Relaxed structures: TiN(001) on Y2O3(110) (bixbyite structure)

The metal film is strained to fit the substrate, and the learned potential PET-MAD placed it. DFT then relaxed the substrate's upper half and the film's two nearest planes, with the rest of the film rigid.

The substrate's slab alone (48 O and 32 Y atoms), relaxed in r2SCAN+rVV10:
80
Lattice="-3.0551 8.641 0 -9.1652 0 0 0 0 33.2709" pbc="T T F"
O -3.92 4.39 5.5
O -6.877 6.312 5.565
O -9.703 2.735 5.732
Y -7.374 8.434 5.7
O -5.504 1.663 5.784
Y -7.662 2.129 5.909
Y -4.6 6.423 5.876
Y -1.822 4.477 6.059
O -2.401 6.682 6.081
O -5.33 8.623 6.123
Y -4.784 3.307 7.224
O -8.303 0.817 7.447
Y -1.335 1.385 7.526
O -7.094 3.423 7.501
O -8.297 7.821 7.514
Y -7.466 5.655 7.609
O -2.595 3.245 7.749
O -9.658 5.267 7.75
O -5.146 5.54 7.792
Y -10.524 7.386 7.859
O -2.322 0.101 9.156
O -5.114 2.201 9.238
Y -7.428 2.013 9.287
O -2.597 6.333 9.424
Y -4.58 0.002 9.524
O -9.64 2.306 9.548
Y -1.542 4.313 9.504
O -7.107 6.431 9.734
Y -4.792 6.62 9.735
O -9.907 8.563 9.817
Y -1.72 1.218 11.097
O -7.105 3.055 11.22
O -9.642 5.394 11.198
O -2.582 3.374 11.29
Y -4.781 2.96 11.364
O -5.115 5.175 11.445
Y -10.891 7.281 11.364
O -3.914 0.801 11.519
O -3.914 7.835 11.528
Y -7.44 5.261 11.607
O -6.969 0.005 12.915
O -0.727 1.928 12.999
Y -10.495 4.181 12.992
Y -4.579 6.478 13.232
O -6.837 6.801 13.151
Y -7.639 2.16 13.259
O -2.325 6.163 13.315
Y -4.775 0.134 13.5
O -5.383 2.386 13.469
O -8.311 4.314 13.556
O -2.221 3.514 14.943
O -5.26 5.106 14.928
Y -10.882 7.713 14.859
O -4.059 7.788 15.019
Y -1.328 1.354 15.082
Y -7.455 5.687 15.098
O -3.526 0.939 15.195
O -8.153 1.282 15.294
Y -4.383 3.077 15.313
O -8.685 7.569 15.273
O -8.488 4.413 16.672
Y -4.425 6.326 16.72
O -11.26 6.484 16.679
O -5.619 2.007 16.926
Y -1.558 4.298 17.004
O -6.601 6.588 17.041
Y -7.604 8.6 17.081
O -1.011 2.081 17.196
Y -7.832 2.284 17.328
O -3.815 4.218 17.33
Y -7.971 5.505 18.52
O -4.061 7.398 18.615
O -8.79 7.585 18.555
O -3.488 1.202 18.741
Y -4.816 2.936 18.69
Y -10.899 7.243 18.701
O -8.295 0.809 18.864
Y -1.322 0.805 18.897
O -6.807 3.684 18.932
O -10.125 5.14 18.953

The strained film alone (36 N and 36 Ti atoms), relaxed in r2SCAN+rVV10:
72
Lattice="-3.0551 8.641 0 -9.1652 0 0 0 0 33.2709" pbc="T T F"
N -8.278 0.738 21.102
N -5.563 1.698 21.102
N -2.847 2.658 21.102
N -9.297 3.618 21.102
N -6.581 4.578 21.102
N -3.865 5.539 21.102
N -10.315 6.499 21.102
N -7.599 7.459 21.103
N -4.884 8.419 21.102
Ti -3.695 0.738 21.258
Ti -0.98 1.698 21.258
Ti -7.429 2.658 21.258
Ti -4.714 3.618 21.258
Ti -1.998 4.579 21.258
Ti -8.448 5.539 21.258
Ti -5.732 6.499 21.258
Ti -3.017 7.459 21.258
Ti -9.466 8.419 21.258
Ti -8.278 0.738 23.267
N -3.696 0.738 23.255
Ti -5.563 1.698 23.267
N -0.98 1.698 23.255
N -7.43 2.658 23.255
Ti -2.847 2.658 23.267
Ti -9.297 3.618 23.267
N -4.714 3.618 23.255
Ti -6.581 4.579 23.267
N -1.998 4.579 23.255
N -8.448 5.539 23.255
Ti -3.865 5.539 23.267
Ti -10.315 6.499 23.267
N -5.732 6.499 23.255
Ti -7.599 7.459 23.267
N -3.017 7.459 23.255
N -9.466 8.419 23.255
Ti -4.884 8.419 23.267
N -8.279 0.738 25.388
Ti -3.696 0.738 25.388
N -5.563 1.698 25.388
Ti -0.98 1.698 25.388
Ti -7.43 2.658 25.388
N -2.847 2.658 25.388
N -9.297 3.618 25.388
Ti -4.714 3.618 25.388
N -6.581 4.578 25.388
Ti -1.999 4.578 25.388
Ti -8.448 5.539 25.388
N -3.866 5.539 25.388
N -10.315 6.499 25.388
Ti -5.733 6.499 25.388
N -7.6 7.459 25.388
Ti -3.017 7.459 25.388
Ti -9.467 8.419 25.388
N -4.884 8.419 25.388
Ti -8.279 0.738 27.5
N -3.696 0.738 27.5
Ti -5.563 1.698 27.5
N -0.98 1.698 27.5
N -7.43 2.658 27.5
Ti -2.847 2.658 27.5
Ti -9.297 3.618 27.5
N -4.714 3.618 27.5
Ti -6.581 4.578 27.5
N -1.999 4.578 27.5
N -8.448 5.539 27.5
Ti -3.866 5.539 27.5
Ti -10.315 6.499 27.5
N -5.733 6.499 27.5
Ti -7.6 7.459 27.5
N -3.017 7.459 27.5
N -9.467 8.419 27.5
Ti -4.884 8.419 27.5
